Relaxed structures from a DFT study of these cases:
- bis(ethylcyclopentadienyl)ruthenium adsorbed on a full inhibitor layer of methanethiol (bound by MeSH → CH3S* + ½ H2; 6.1 per nm²) on bare Cu(111)
- the reaction [CH3S]* + Ru(EtCp)2 → EtCp* + [CH3S]Ru(EtCp)* (Ru(EtCp)2 = bis(ethylcyclopentadienyl)ruthenium) at a full inhibitor layer of methanethiol (bound by MeSH → CH3S* + ½ H2; 6.1 per nm²) on bare Cu(111)
- the reaction Ru(EtCp)2 → C14H17Ru* + H* (by C-H scission; Ru(EtCp)2 = bis(ethylcyclopentadienyl)ruthenium) at a full inhibitor layer of methanethiol (bound by MeSH → CH3S* + ½ H2; 6.1 per nm²) on bare Cu(111)
- bis(ethylcyclopentadienyl)ruthenium adsorbed on a full inhibitor layer of methanethiol (bound by MeSH → CH3S* + ½ H2; 6.1 per nm²), less one molecule per cell, on bare Cu(111)
- the reaction Ru(EtCp)2 → C14H17Ru* + H* (by C-H scission; Ru(EtCp)2 = bis(ethylcyclopentadienyl)ruthenium) at a full inhibitor layer of methanethiol (bound by MeSH → CH3S* + ½ H2; 6.1 per nm²), less one molecule per cell, on bare Cu(111)
- the reaction [CH3S]* + Ru(EtCp)2 → EtCp* + [CH3S]Ru(EtCp) (Ru(EtCp)2 = bis(ethylcyclopentadienyl)ruthenium) at a full inhibitor layer of methanethiol (bound by MeSH → CH3S* + ½ H2; 6.1 per nm²), less one molecule per cell, on bare Cu(111)

They can include metastable forms and reference structures, such as a clean host or a free molecule. Learned potentials proposed many of the starting structures, and made any amorphous part.

A slab (C23Cu108H45RuS9), relaxed in r2SCAN+rVV10 with the first 54 atoms held:
186
Lattice="13.0813 0 0 -6.5407 11.3288 0 0 0 30" pbc="T T F"
Cu 2.907 0 6
Cu 7.267 0 6
Cu 11.628 0 6
Cu 0.727 1.259 6
Cu 5.087 1.259 6
Cu 9.448 1.259 6
Cu -1.454 2.518 6
Cu 2.907 2.518 6
Cu 7.267 2.518 6
Cu 0.727 3.776 6
Cu 5.087 3.776 6
Cu 9.448 3.776 6
Cu -1.454 5.035 6
Cu 2.907 5.035 6
Cu 7.267 5.035 6
Cu -3.634 6.294 6
Cu 0.727 6.294 6
Cu 5.087 6.294 6
Cu -1.454 7.553 6
Cu 2.907 7.553 6
Cu 7.267 7.553 6
Cu -3.634 8.811 6
Cu 0.727 8.811 6
Cu 5.087 8.811 6
Cu -5.814 10.07 6
Cu -1.453 10.07 6
Cu 2.907 10.07 6
Cu 1.454 0 8.056
Cu 5.814 0 8.056
Cu 10.174 0 8.056
Cu -0.727 1.259 8.056
Cu 3.634 1.259 8.056
Cu 7.994 1.259 8.056
Cu 1.454 2.518 8.056
Cu 5.814 2.518 8.056
Cu 10.174 2.518 8.056
Cu -0.727 3.776 8.056
Cu 3.634 3.776 8.056
Cu 7.994 3.776 8.056
Cu -2.907 5.035 8.056
Cu 1.454 5.035 8.056
Cu 5.814 5.035 8.056
Cu -0.727 6.294 8.056
Cu 3.634 6.294 8.056
Cu 7.994 6.294 8.056
Cu -2.907 7.553 8.056
Cu 1.454 7.553 8.056
Cu 5.814 7.553 8.056
Cu -5.087 8.811 8.056
Cu -0.727 8.811 8.056
Cu 3.634 8.811 8.056
Cu -2.907 10.07 8.056
Cu 1.454 10.07 8.056
Cu 5.814 10.07 8.056
Cu 4.354 -0.001 10.126
Cu 8.711 0.007 10.125
Cu 6.528 1.241 10.116
Cu 10.889 1.244 10.125
Cu 2.172 1.253 10.11
Cu -0.011 2.499 10.087
Cu 4.345 2.488 10.085
Cu 8.725 2.514 10.078
Cu 2.165 3.75 10.116
Cu 6.541 3.782 10.104
Cu 10.878 3.776 10.102
Cu 0.006 5.027 10.114
Cu 4.343 5.02 10.087
Cu -2.19 6.286 10.083
Cu 2.175 6.286 10.085
Cu 6.541 6.291 10.085
Cu -0.008 7.534 10.111
Cu 8.702 7.532 10.11
Cu 4.349 7.556 10.123
Cu -2.181 8.811 10.11
Cu 2.186 8.8 10.097
Cu 6.533 8.8 10.138
Cu -4.362 10.052 10.085
Cu -0.004 10.054 10.092
Cu 4.37 10.067 10.078
Cu 6.535 11.321 10.135
Cu 8.707 5.03 10.163
Cu 2.915 0.028 12.123
Cu 7.275 2.53 12.079
Cu 11.587 2.534 12.099
Cu 5.077 3.769 12.086
Cu -1.436 5.002 12.1
Cu 2.918 4.992 12.11
Cu 5.064 6.261 12.084
Cu -1.41 7.56 12.14
Cu -3.628 8.744 12.109
Cu 0.778 8.777 12.103
Cu -1.491 10.074 12.15
Cu 2.924 10.068 12.09
Cu 7.253 10.05 12.15
Cu 7.282 0.014 12.178
Cu 11.586 0.023 12.178
Cu 0.734 1.238 12.172
Cu 9.407 1.244 12.189
Cu 5.141 1.293 12.203
Cu 2.913 2.536 12.186
Cu 0.722 3.762 12.168
Cu 9.414 3.79 12.206
Cu 7.199 5.005 12.22
Cu 0.74 6.258 12.171
Cu 9.443 6.276 12.175
Cu 7.224 7.54 12.185
Cu 2.91 7.557 12.186
Cu 5.049 8.767 12.176
S 0.059 2.498 13.939
S -2.199 6.47 13.923
S -4.355 10.143 13.856
S -0.065 10.098 13.888
S 2.14 6.366 13.984
S 4.9 10.043 14.025
S 4.044 1.992 14.076
S 9.389 2.486 14.071
S 7.228 6.316 14.092
H 5.373 4.01 14.507
H 7.055 1.954 14.608
H 4.82 6.399 14.653
H 2.738 9.166 14.742
H 7.47 3.657 14.946
H 2.843 10.942 14.939
C 7.817 2.626 15.006
C 4.603 3.45 15.039
C 3.374 9.995 15.048
H 0.605 7.885 15.096
H -2.339 8.584 15.088
H 3.749 4.101 15.217
C 5.76 6.624 15.155
H 0.732 0.11 15.278
H 1.331 4.031 15.319
C -2.586 7.558 15.349
C 1.04 2.985 15.413
C 1.085 6.948 15.376
H 5.77 7.679 15.43
H 5.431 0.269 15.461
H 1.927 2.355 15.45
C -5.005 10.729 15.465
H 0.327 6.193 15.58
H -3.652 7.465 15.557
C -0.394 10.78 15.559
H -1.218 4.404 15.678
H 8.039 2.378 16.045
H 5.01 3.09 15.987
H 5.861 6 16.044
H -5.385 9.865 16.009
H 0.547 11.132 15.981
H -4.183 11.199 16.004
H 11.559 0.877 16.109
H 9.25 4.484 16.136
H 3.694 9.867 16.083
H 1.732 7.087 16.242
H -2 7.202 16.196
H -0.804 9.981 16.176
H 0.402 2.833 16.284
C -1.666 4.571 16.645
C 10.013 4.591 16.89
H 9.076 0.885 17.148
C 11.31 1.014 17.152
H 7.867 6.646 17.553
C 9.991 1.039 17.7
C -1 4.814 17.887
Ru 10.935 2.972 18.033
H 0.068 4.864 18.04
H 0.22 1.254 18.149
C 12.225 1.225 18.228
C 9.792 4.832 18.282
H 7.743 4.323 18.501
C 7.937 6.469 18.629
C -2.003 4.97 18.897
C 8.452 5.053 18.904
H 8.616 7.216 19.044
C 10.077 1.27 19.11
H 6.949 6.625 19.066
C 11.469 1.386 19.43
H 8.058 1.733 19.545
H -1.825 5.168 19.944
H 8.505 4.877 19.982
C 8.924 1.307 20.063
H 8.644 0.278 20.325
H 11.88 1.559 20.412
H 9.534 3.103 21.097
C 9.204 2.091 21.338
H 9.989 1.617 21.93
H 8.312 2.155 21.963

A slab (C23Cu108H45RuS9), relaxed in r2SCAN+rVV10 with the first 54 atoms held:
186
Lattice="13.0813 0 0 -6.5407 11.3288 0 0 0 30" pbc="T T F"
Cu 2.907 0 6
Cu 7.267 0 6
Cu 11.628 0 6
Cu 0.727 1.259 6
Cu 5.087 1.259 6
Cu 9.448 1.259 6
Cu -1.454 2.518 6
Cu 2.907 2.518 6
Cu 7.267 2.518 6
Cu 0.727 3.776 6
Cu 5.087 3.776 6
Cu 9.448 3.776 6
Cu -1.454 5.035 6
Cu 2.907 5.035 6
Cu 7.267 5.035 6
Cu -3.634 6.294 6
Cu 0.727 6.294 6
Cu 5.087 6.294 6
Cu -1.454 7.553 6
Cu 2.907 7.553 6
Cu 7.267 7.553 6
Cu -3.634 8.811 6
Cu 0.727 8.811 6
Cu 5.087 8.811 6
Cu -5.814 10.07 6
Cu -1.453 10.07 6
Cu 2.907 10.07 6
Cu 1.454 0 8.056
Cu 5.814 0 8.056
Cu 10.174 0 8.056
Cu -0.727 1.259 8.056
Cu 3.634 1.259 8.056
Cu 7.994 1.259 8.056
Cu 1.454 2.518 8.056
Cu 5.814 2.518 8.056
Cu 10.174 2.518 8.056
Cu -0.727 3.776 8.056
Cu 3.634 3.776 8.056
Cu 7.994 3.776 8.056
Cu -2.907 5.035 8.056
Cu 1.454 5.035 8.056
Cu 5.814 5.035 8.056
Cu -0.727 6.294 8.056
Cu 3.634 6.294 8.056
Cu 7.994 6.294 8.056
Cu -2.907 7.553 8.056
Cu 1.454 7.553 8.056
Cu 5.814 7.553 8.056
Cu -5.087 8.811 8.056
Cu -0.727 8.811 8.056
Cu 3.634 8.811 8.056
Cu -2.907 10.07 8.056
Cu 1.454 10.07 8.056
Cu 5.814 10.07 8.056
Cu 8.707 0.001 10.113
Cu 6.517 1.244 10.112
Cu 10.884 1.244 10.125
Cu 2.157 1.253 10.111
Cu -0.016 2.52 10.08
Cu 4.341 2.492 10.08
Cu 8.732 2.515 10.077
Cu 2.184 3.754 10.118
Cu 6.536 3.764 10.075
Cu 10.893 3.768 10.138
Cu -0.006 5.02 10.135
Cu 4.352 5.039 10.113
Cu 8.711 5.02 10.131
Cu -2.189 6.288 10.087
Cu 2.186 6.277 10.076
Cu 6.547 6.298 10.091
Cu 0.01 7.529 10.102
Cu 4.358 7.543 10.144
Cu 8.71 7.541 10.126
Cu -2.19 8.802 10.113
Cu 2.167 8.794 10.108
Cu 6.524 8.812 10.118
Cu 0.002 10.05 10.08
Cu -4.371 10.062 10.081
Cu 4.362 10.062 10.082
Cu -2.176 11.314 10.117
Cu 6.523 11.323 10.134
Cu 2.926 0.021 12.089
Cu 7.246 0.02 12.143
Cu 0.696 1.287 12.148
Cu 7.268 2.514 12.082
Cu 11.602 2.486 12.143
Cu 5.086 3.752 12.067
Cu 7.223 4.963 12.128
Cu 0.776 6.271 12.145
Cu 9.391 6.271 12.148
Cu -1.402 7.559 12.098
Cu -3.596 8.789 12.148
Cu 2.889 10.072 12.087
Cu 11.571 0.014 12.181
Cu 9.383 1.222 12.175
Cu 5.126 1.284 12.215
Cu 2.915 2.502 12.186
Cu 0.781 3.772 12.154
Cu 9.415 3.777 12.208
Cu -1.437 5.03 12.172
Cu 2.934 4.99 12.151
Cu 5.106 6.27 12.182
Cu 2.895 7.588 12.152
Cu 7.244 7.602 12.161
Cu 0.73 8.775 12.174
Cu 5.032 8.801 12.186
Cu -1.427 10.076 12.153
Cu 7.243 10.097 12.151
S -2.291 6.262 13.9
S -4.409 9.959 13.886
S -0.125 2.762 13.961
S 2.383 6.294 13.954
S 6.684 6.331 13.955
S 0.06 9.991 13.98
S 3.957 1.849 14.089
S 9.305 2.453 14.056
S 4.944 10.085 14.056
H 5.115 3.977 14.484
H 7.028 1.807 14.671
H 7.325 3.554 14.902
H 2.842 9.204 14.924
H 2.85 10.991 14.907
C 7.745 2.555 15.013
C 4.398 3.359 15.029
H -1.713 8.68 14.995
H 1.556 1.413 15.089
H 0.482 5.339 15.12
H 0.417 7.128 15.113
C 3.439 10.097 15.11
H -0.077 0.679 15.187
C 0.495 1.606 15.248
H 3.486 3.936 15.187
C 1.059 6.257 15.234
H 5.118 7.723 15.163
H -4.594 7.967 15.243
C -1.228 9.624 15.243
H -1.955 10.435 15.244
H -2.166 4.373 15.413
C 5.603 6.77 15.373
C -4.75 9.029 15.427
C -2.622 5.361 15.467
H 4.852 5.995 15.516
H 9.379 5.273 15.583
H 7.297 9.222 15.71
H 4.833 3.055 15.983
H 7.987 2.375 16.062
H 3.784 10.107 16.145
H 5.621 1.016 16.228
H 0.335 2.095 16.209
H 1.558 6.281 16.204
H -4.066 9.395 16.192
H -0.722 9.568 16.207
H -2.196 5.95 16.279
H 6.242 6.85 16.252
H 6.5 4.533 16.884
H 3.124 2.034 17.199
H 2.788 0.328 17.279
C 5.697 0.843 17.291
H 3.781 4.648 17.436
H 7.861 0.329 17.561
C 3.174 1.17 17.869
C 6.51 4.322 17.943
C 6.88 0.463 17.995
H 4.586 6.952 18.049
C 4.605 0.896 18.218
H 8.65 3.771 18.32
H 2.874 6.756 18.442
C 4.011 4.898 18.476
C 7.651 3.919 18.703
C 3.882 6.41 18.683
H 1.265 1.66 18.769
Ru 6.144 2.351 18.791
C 5.378 4.4 18.82
C 2.277 1.394 19.079
H 3.27 4.38 19.092
C 6.533 0.29 19.37
C 5.135 0.557 19.506
H 2.21 0.495 19.694
H 2.666 2.199 19.706
H 4.094 6.679 19.719
C 7.235 3.745 20.059
C 5.839 4.039 20.13
H 7.206 0.013 20.166
H 4.575 0.515 20.428
H 7.862 3.436 20.882
H 5.225 3.999 21.018

A slab (C9Cu108H27S9), relaxed in r2SCAN+rVV10 with the first 54 atoms held:
153
Lattice="13.0813 0 0 -6.5407 11.3288 0 0 0 25" pbc="T T F"
Cu 2.907 0 6
Cu 7.267 0 6
Cu 11.628 0 6
Cu 0.727 1.259 6
Cu 5.087 1.259 6
Cu 9.448 1.259 6
Cu -1.454 2.518 6
Cu 2.907 2.518 6
Cu 7.267 2.518 6
Cu 0.727 3.776 6
Cu 5.087 3.776 6
Cu 9.448 3.776 6
Cu -1.454 5.035 6
Cu 2.907 5.035 6
Cu 7.267 5.035 6
Cu -3.634 6.294 6
Cu 0.727 6.294 6
Cu 5.087 6.294 6
Cu -1.454 7.553 6
Cu 2.907 7.553 6
Cu 7.267 7.553 6
Cu -3.634 8.811 6
Cu 0.727 8.811 6
Cu 5.087 8.811 6
Cu -5.814 10.07 6
Cu -1.453 10.07 6
Cu 2.907 10.07 6
Cu 1.454 0 8.056
Cu 5.814 0 8.056
Cu 10.174 0 8.056
Cu -0.727 1.259 8.056
Cu 3.634 1.259 8.056
Cu 7.994 1.259 8.056
Cu 1.454 2.518 8.056
Cu 5.814 2.518 8.056
Cu 10.174 2.518 8.056
Cu -0.727 3.776 8.056
Cu 3.634 3.776 8.056
Cu 7.994 3.776 8.056
Cu -2.907 5.035 8.056
Cu 1.454 5.035 8.056
Cu 5.814 5.035 8.056
Cu -0.727 6.294 8.056
Cu 3.634 6.294 8.056
Cu 7.994 6.294 8.056
Cu -2.907 7.553 8.056
Cu 1.454 7.553 8.056
Cu 5.814 7.553 8.056
Cu -5.087 8.811 8.056
Cu -0.727 8.811 8.056
Cu 3.634 8.811 8.056
Cu -2.907 10.07 8.056
Cu 1.454 10.07 8.056
Cu 5.814 10.07 8.056
Cu 8.708 0.002 10.112
Cu 6.516 1.246 10.111
Cu 10.884 1.244 10.126
Cu 2.158 1.256 10.113
Cu -0.016 2.521 10.081
Cu 4.341 2.493 10.084
Cu 8.731 2.515 10.081
Cu 2.185 3.754 10.119
Cu 6.537 3.763 10.077
Cu 10.89 3.77 10.141
Cu -0.01 5.019 10.135
Cu 4.353 5.039 10.116
Cu 8.711 5.019 10.131
Cu -2.19 6.289 10.086
Cu 2.186 6.276 10.075
Cu 6.548 6.297 10.092
Cu 0.009 7.531 10.099
Cu 4.359 7.541 10.143
Cu 8.71 7.541 10.126
Cu -2.191 8.805 10.111
Cu 2.168 8.794 10.107
Cu 6.526 8.81 10.119
Cu -4.371 10.063 10.08
Cu 0.003 10.051 10.078
Cu 4.364 10.062 10.081
Cu -2.175 11.315 10.117
Cu 6.524 11.323 10.135
Cu 2.926 0.022 12.085
Cu 7.251 0.025 12.136
Cu 7.268 2.513 12.087
Cu 11.598 2.486 12.14
Cu 5.087 3.752 12.072
Cu 7.228 4.959 12.127
Cu 0.774 6.273 12.139
Cu 9.394 6.27 12.148
Cu -1.4 7.565 12.093
Cu 2.895 7.585 12.15
Cu -3.595 8.789 12.146
Cu 2.891 10.071 12.085
Cu 7.245 10.095 12.149
Cu 11.573 0.011 12.183
Cu 9.385 1.222 12.178
Cu 0.697 1.288 12.151
Cu 5.126 1.285 12.221
Cu 2.917 2.506 12.196
Cu 0.78 3.775 12.151
Cu 9.413 3.773 12.215
Cu -1.443 5.036 12.178
Cu 2.933 4.991 12.154
Cu 5.108 6.268 12.184
Cu 7.245 7.599 12.167
Cu 0.731 8.775 12.168
Cu 5.033 8.797 12.179
Cu -1.426 10.078 12.153
S -2.288 6.3 13.903
S -4.402 9.955 13.88
S -0.138 2.773 13.954
S 2.374 6.295 13.951
S 6.691 6.309 13.955
S 0.079 10.017 13.961
S 3.941 1.818 14.097
S 9.274 2.443 14.064
S 4.958 10.068 14.052
H 5.148 3.898 14.583
H 7.011 1.769 14.738
H 2.854 9.186 14.911
H 2.861 10.972 14.893
H 7.314 3.512 15.003
H 1.519 1.43 15.117
C 7.738 2.511 15.071
C 4.43 3.268 15.108
H 0.444 5.377 15.096
H 0.399 7.166 15.067
H -1.715 8.854 15.107
C 3.449 10.079 15.099
H -0.113 0.688 15.174
C 1.03 6.29 15.21
H 5.137 7.674 15.204
C 0.453 1.617 15.253
H 3.534 3.85 15.322
H -4.575 7.979 15.262
C -1.175 9.784 15.289
H -1.86 10.632 15.276
H -2.16 4.392 15.394
C 5.615 6.713 15.39
C -4.747 9.041 15.431
C -2.618 5.378 15.457
H 4.861 5.939 15.51
H 9.383 5.285 15.571
H 7.295 9.224 15.701
H 4.875 2.899 16.033
H 8.029 2.303 16.102
H 3.789 10.091 16.135
H 0.265 2.101 16.21
H 1.512 6.318 16.187
H -4.075 9.43 16.195
H -0.632 9.738 16.233
H -2.194 5.959 16.276
H 6.257 6.767 16.269

A slab (C23Cu108H45RuS9), relaxed in r2SCAN+rVV10 with the first 54 atoms held:
186
Lattice="13.0813 0 0 -6.5407 11.3288 0 0 0 30" pbc="T T F"
Cu 2.907 0 6
Cu 7.267 0 6
Cu 11.628 0 6
Cu 0.727 1.259 6
Cu 5.087 1.259 6
Cu 9.448 1.259 6
Cu -1.454 2.518 6
Cu 2.907 2.518 6
Cu 7.267 2.518 6
Cu 0.727 3.776 6
Cu 5.087 3.776 6
Cu 9.448 3.776 6
Cu -1.454 5.035 6
Cu 2.907 5.035 6
Cu 7.267 5.035 6
Cu -3.634 6.294 6
Cu 0.727 6.294 6
Cu 5.087 6.294 6
Cu -1.454 7.553 6
Cu 2.907 7.553 6
Cu 7.267 7.553 6
Cu -3.634 8.811 6
Cu 0.727 8.811 6
Cu 5.087 8.811 6
Cu -5.814 10.07 6
Cu -1.453 10.07 6
Cu 2.907 10.07 6
Cu 1.454 0 8.056
Cu 5.814 0 8.056
Cu 10.174 0 8.056
Cu -0.727 1.259 8.056
Cu 3.634 1.259 8.056
Cu 7.994 1.259 8.056
Cu 1.454 2.518 8.056
Cu 5.814 2.518 8.056
Cu 10.174 2.518 8.056
Cu -0.727 3.776 8.056
Cu 3.634 3.776 8.056
Cu 7.994 3.776 8.056
Cu -2.907 5.035 8.056
Cu 1.454 5.035 8.056
Cu 5.814 5.035 8.056
Cu -0.727 6.294 8.056
Cu 3.634 6.294 8.056
Cu 7.994 6.294 8.056
Cu -2.907 7.553 8.056
Cu 1.454 7.553 8.056
Cu 5.814 7.553 8.056
Cu -5.087 8.811 8.056
Cu -0.727 8.811 8.056
Cu 3.634 8.811 8.056
Cu -2.907 10.07 8.056
Cu 1.454 10.07 8.056
Cu 5.814 10.07 8.056
Cu 10.892 1.235 10.099
Cu 2.177 1.271 10.134
Cu 6.523 1.265 10.1
Cu 0.01 2.498 10.075
Cu 4.362 2.522 10.092
Cu 8.702 2.525 10.081
Cu 2.18 3.763 10.135
Cu 6.512 3.76 10.141
Cu 10.894 3.769 10.105
Cu -0.011 5.003 10.111
Cu 4.351 4.999 10.138
Cu 8.718 5.016 10.12
Cu -2.172 6.29 10.092
Cu 2.18 6.281 10.065
Cu 6.522 6.264 10.061
Cu 4.355 7.516 10.146
Cu 8.723 7.525 10.088
Cu -0.006 7.562 10.097
Cu -2.196 8.818 10.115
Cu 2.166 8.787 10.147
Cu 6.524 8.815 10.105
Cu 4.362 10.047 10.078
Cu -4.363 10.07 10.095
Cu -0.009 10.066 10.088
Cu -2.19 11.324 10.125
Cu 2.18 11.316 10.094
Cu 6.534 11.322 10.157
Cu 7.253 7.527 12.042
Cu 7.292 0.021 12.088
Cu 5.11 1.269 12.124
Cu 9.436 1.264 12.112
Cu 7.255 2.49 12.145
Cu 11.641 2.488 12.068
Cu 7.325 5.042 12.106
Cu 2.831 5.071 12.124
Cu 5.112 6.237 12.147
Cu 0.695 6.305 12.054
Cu -1.424 7.596 12.12
Cu -3.645 8.73 12.128
Cu 2.907 10.08 12.118
Cu 11.569 0.023 12.187
Cu 2.9 0.058 12.15
Cu 0.694 1.242 12.206
Cu 2.986 2.583 12.179
Cu 9.508 3.729 12.188
Cu 0.706 3.778 12.173
Cu -1.433 4.986 12.163
Cu 9.446 6.271 12.151
Cu 2.866 7.553 12.192
Cu 0.729 8.81 12.219
Cu 5.055 8.76 12.158
Cu 7.262 10.037 12.177
Cu -1.476 10.086 12.169
S 4.464 2.431 13.945
S -2.213 6.214 13.895
S -4.289 10.091 13.894
S 8.442 2.871 14.019
S 6.274 5.526 14.027
S -0.143 9.979 14.008
S 4.866 9.999 14.025
S 0.676 2.541 14.072
Cu 4.211 4.61 14.112
S 2.778 6.322 14.153
H 9.838 0.945 14.625
H -1.673 3.037 14.583
H 0.494 6.85 14.725
H 7.661 7.344 14.786
H 2.52 9.841 14.782
H 5.939 7.786 14.867
C 8.968 1.446 15.047
H 0.845 5.121 14.991
C 6.661 6.99 15.047
H 8.135 0.745 15.112
C -0.861 2.498 15.075
C 1.225 6.137 15.104
H -1.891 8.678 15.101
H 4.142 0.445 15.223
H 11.933 1.457 15.225
C 3.503 9.664 15.217
H 0.933 0.052 15.445
H 2.742 1.542 15.38
C 3.828 1.477 15.36
H 9.641 4.756 15.376
C -1.015 9.225 15.445
C -2.821 5.642 15.527
H 3.577 8.616 15.51
C -5.111 10.413 15.502
H 7.237 9.631 15.69
H 9.207 1.837 16.038
H 6.411 2.611 15.99
H -0.642 2.966 16.036
H -3.406 6.444 15.979
H -0.326 8.557 15.962
H 1.459 6.345 16.15
H 6.628 6.672 16.089
H -1.307 10.035 16.112
H 3.654 10.313 16.081
H -1.958 5.412 16.151
H 4.254 1.909 16.266
H -4.343 10.42 16.276
H 2.976 4.058 16.409
H 7.662 4.862 16.647
H 4.253 6.402 16.662
C 6.629 2.923 17
C 3.325 4.489 17.338
C 7.294 4.133 17.351
C 3.998 5.742 17.478
H 5.47 8.203 17.659
C 6.325 2.224 18.208
Ru 5.293 4.145 18.23
H 5.821 1.272 18.275
H 6.734 7.214 18.392
C 3.166 3.926 18.641
C 5.902 7.888 18.61
C 7.396 4.185 18.775
H 2.69 2.985 18.871
C 4.26 5.966 18.869
H 6.299 8.777 19.104
C 6.796 3.002 19.317
H 7.855 4.972 19.355
C 4.867 7.189 19.484
C 3.74 4.837 19.582
H 4.06 7.897 19.714
H 5.312 6.913 20.444
H 5.699 0.741 20.641
H 3.774 4.708 20.655
C 6.757 2.633 20.767
H 4.654 2.145 20.857
H 7.709 2.156 21.032
C 5.61 1.705 21.144
H 6.705 3.551 21.358
H 5.597 1.516 22.217

A slab (C9Cu108H27S9), relaxed in r2SCAN+rVV10 with the first 54 atoms held:
153
Lattice="13.0813 0 0 -6.5407 11.3288 0 0 0 25" pbc="T T F"
Cu 2.907 0 6
Cu 7.267 0 6
Cu 11.628 0 6
Cu 0.727 1.259 6
Cu 5.087 1.259 6
Cu 9.448 1.259 6
Cu -1.454 2.518 6
Cu 2.907 2.518 6
Cu 7.267 2.518 6
Cu 0.727 3.776 6
Cu 5.087 3.776 6
Cu 9.448 3.776 6
Cu -1.454 5.035 6
Cu 2.907 5.035 6
Cu 7.267 5.035 6
Cu -3.634 6.294 6
Cu 0.727 6.294 6
Cu 5.087 6.294 6
Cu -1.454 7.553 6
Cu 2.907 7.553 6
Cu 7.267 7.553 6
Cu -3.634 8.811 6
Cu 0.727 8.811 6
Cu 5.087 8.811 6
Cu -5.814 10.07 6
Cu -1.453 10.07 6
Cu 2.907 10.07 6
Cu 1.454 0 8.056
Cu 5.814 0 8.056
Cu 10.174 0 8.056
Cu -0.727 1.259 8.056
Cu 3.634 1.259 8.056
Cu 7.994 1.259 8.056
Cu 1.454 2.518 8.056
Cu 5.814 2.518 8.056
Cu 10.174 2.518 8.056
Cu -0.727 3.776 8.056
Cu 3.634 3.776 8.056
Cu 7.994 3.776 8.056
Cu -2.907 5.035 8.056
Cu 1.454 5.035 8.056
Cu 5.814 5.035 8.056
Cu -0.727 6.294 8.056
Cu 3.634 6.294 8.056
Cu 7.994 6.294 8.056
Cu -2.907 7.553 8.056
Cu 1.454 7.553 8.056
Cu 5.814 7.553 8.056
Cu -5.087 8.811 8.056
Cu -0.727 8.811 8.056
Cu 3.634 8.811 8.056
Cu -2.907 10.07 8.056
Cu 1.454 10.07 8.056
Cu 5.814 10.07 8.056
Cu 8.723 0 10.068
Cu 2.179 1.247 10.125
Cu 10.901 1.218 10.111
Cu 6.55 1.257 10.112
Cu 0.001 2.498 10.079
Cu 4.353 2.506 10.085
Cu 8.728 2.52 10.09
Cu 6.524 3.749 10.112
Cu 2.168 3.752 10.135
Cu 10.898 3.78 10.111
Cu 0 5.01 10.13
Cu 4.347 5.037 10.135
Cu 8.711 5.045 10.081
Cu -2.183 6.302 10.098
Cu 2.15 6.276 10.139
Cu 6.482 6.269 10.078
Cu -0.013 7.552 10.12
Cu 8.697 7.572 10.101
Cu -2.217 8.808 10.14
Cu 2.157 8.793 10.105
Cu 6.521 8.793 10.111
Cu -4.365 10.048 10.06
Cu 4.361 10.046 10.072
Cu -0.044 10.071 10.107
Cu -6.529 11.312 10.128
Cu -2.185 11.301 10.095
Cu 4.355 7.54 10.158
Cu 7.355 0.023 12.107
Cu 5.139 1.183 12.082
Cu 9.49 1.234 12.149
Cu 11.621 2.502 12.063
Cu 9.436 3.861 12.132
Cu 2.87 4.949 12.142
Cu 7.26 5.032 12.064
Cu -3.667 6.356 12.081
Cu 7.182 7.446 12.061
Cu -1.508 7.586 12.115
Cu -5.707 9.962 12.102
Cu 2.927 10.088 12.056
Cu -3.648 11.307 12.079
Cu 11.642 0.003 12.169
Cu 0.717 1.195 12.175
Cu 2.963 2.469 12.183
Cu 7.301 2.527 12.183
Cu 0.693 3.739 12.195
Cu 5.131 3.803 12.153
Cu -1.499 4.986 12.172
Cu 0.702 6.305 12.208
Cu 2.851 7.649 12.152
Cu 5.075 8.836 12.189
Cu 0.699 8.86 12.154
Cu -1.498 10.027 12.246
Cu 5.029 6.29 12.358
S -3.336 9.895 13.781
S 8.81 2.437 13.944
S 4.515 2.55 13.907
S -0.858 6.197 13.94
S 3.213 6.368 13.929
Cu -4.681 8.274 13.916
S 0.094 10.241 13.961
S 0.795 2.416 14.061
S 5.257 10.127 14.068
S 6.752 6.959 14.334
H -1.444 3.122 14.749
H 8.368 5.165 14.791
H 3.024 9.515 14.809
H 6.679 4.62 14.853
H 3.27 11.275 14.88
H 11.886 1.366 14.951
H 1.183 8.321 14.996
C -0.742 2.349 15.064
C 7.364 5.425 15.122
C 3.726 10.304 15.072
H 7.312 1.015 15.207
H 0.689 4.805 15.183
H 4.244 0.035 15.345
H 3.165 3.998 15.288
C 0.464 9.071 15.323
C -3.25 10.835 15.341
H 2.461 0.212 15.366
C 7.865 1.928 15.434
C 3.846 3.174 15.496
C -0.02 5.585 15.458
C 3.752 6.815 15.63
H 4.382 7.699 15.575
H -0.473 8.585 15.595
H 7.173 2.724 15.705
H 0.497 6.421 15.923
H 3.312 2.365 15.99
H 4.321 5.986 16.047
H -0.454 2.51 16.104
H 4.685 3.505 16.109
H -0.781 5.195 16.131
H 4.006 10.218 16.123
H 8.58 1.763 16.239
H 7.352 5.591 16.2
H 2.861 6.998 16.231
H 0.859 9.644 16.161
H -3.309 10.137 16.175
